Relaxed structures: Fm-3m Co2FeSi(110) on Fm-3m CdF2(110)

1 cell of Co2FeSi(110) on 1 of CdF2(110), with [1-10] along [1-10]; the film is strained by −3.7% and −3.7% in the plane and +4.1% along its normal. The learned potential PET-MAD placed the film on the substrate, for up to three pairs of terminations. DFT then relaxed up to 6 Å on each side of the interface, with the rest of the substrate held and the rest of the film rigid, and the same atoms of each slab alone.

The interface (10 Cd, 12 Co, 20 F, 6 Fe and 6 Si atoms), relaxed in r2SCAN+rVV10:
54
Lattice="3.8031 0 0 0 5.3784 0 0 0 43.2" pbc="T T F"
F 0.003 1.417 6.624
F 3.801 3.964 6.617
Cd 1.903 2.69 6.814
Cd 3.802 5.378 8.464
F 1.902 1.318 8.596
F 1.9 4.059 8.6
F 3.802 1.342 10.445
F 3.801 4.034 10.445
Cd 1.901 2.689 10.48
Cd 0 0 12.346
F 1.902 1.345 12.346
F 1.902 4.034 12.346
F 0 1.345 14.248
Cd 1.902 2.689 14.248
F 0 4.034 14.248
Cd 0 0 16.149
F 1.902 1.345 16.149
F 1.902 4.034 16.149
F 0 1.345 18.051
Cd 1.902 2.689 18.051
F 0 4.034 18.051
Cd 0 0.012 19.944
F 1.901 1.345 19.911
F 1.901 4.028 19.962
F 3.803 1.408 21.766
Cd 1.901 2.71 21.833
F 3.803 4.09 21.902
F 1.901 1.248 23.529
Cd 3.803 0.066 23.719
F 1.901 3.9 23.905
Fe 1.899 3.998 25.882
Si 1.899 1.268 26.209
Co 3.801 2.602 26.337
Co 3.801 5.376 26.376
Co 1.899 2.689 28.225
Si 3.8 4.005 28.198
Fe 3.8 1.33 28.268
Co 1.899 5.332 28.251
Si 1.899 1.323 30.215
Fe 1.899 4.009 30.228
Co 3.801 2.666 30.265
Co 3.801 5.358 30.266
Fe 0 1.322 32.254
Co 1.902 2.667 32.254
Si 0 4.011 32.254
Co 1.902 5.356 32.254
Si 1.902 1.322 34.31
Co 0 2.667 34.31
Fe 1.902 4.011 34.31
Co 0 5.356 34.31
Fe 0 1.322 36.367
Co 1.902 2.667 36.367
Si 0 4.011 36.367
Co 1.902 5.356 36.367

The strained slab of Fm-3m Co2FeSi(110) alone (12 Co, 6 Fe and 6 Si atoms), relaxed in r2SCAN+rVV10:
24
Lattice="3.8031 0 0 0 5.3784 0 0 0 24" pbc="T T F"
Si 1.898 1.494 6.918
Fe 1.898 4.183 6.926
Co 3.8 0.19 7.082
Co 3.8 2.798 7.082
Co 1.898 0.136 9.019
Fe 3.8 1.494 9.016
Co 1.898 2.852 9.019
Si 3.8 4.183 8.962
Co 3.8 0.153 11.031
Si 1.898 1.494 11.007
Co 3.8 2.835 11.031
Fe 1.898 4.183 11.007
Co 1.898 0.149 13.028
Fe 3.8 1.494 13.028
Co 1.898 2.839 13.028
Si 3.8 4.183 13.028
Co 3.8 0.149 15.085
Si 1.898 1.494 15.085
Co 3.8 2.839 15.085
Fe 1.898 4.183 15.085
Co 1.898 0.149 17.142
Fe 3.8 1.494 17.142
Co 1.898 2.839 17.142
Si 3.8 4.183 17.142
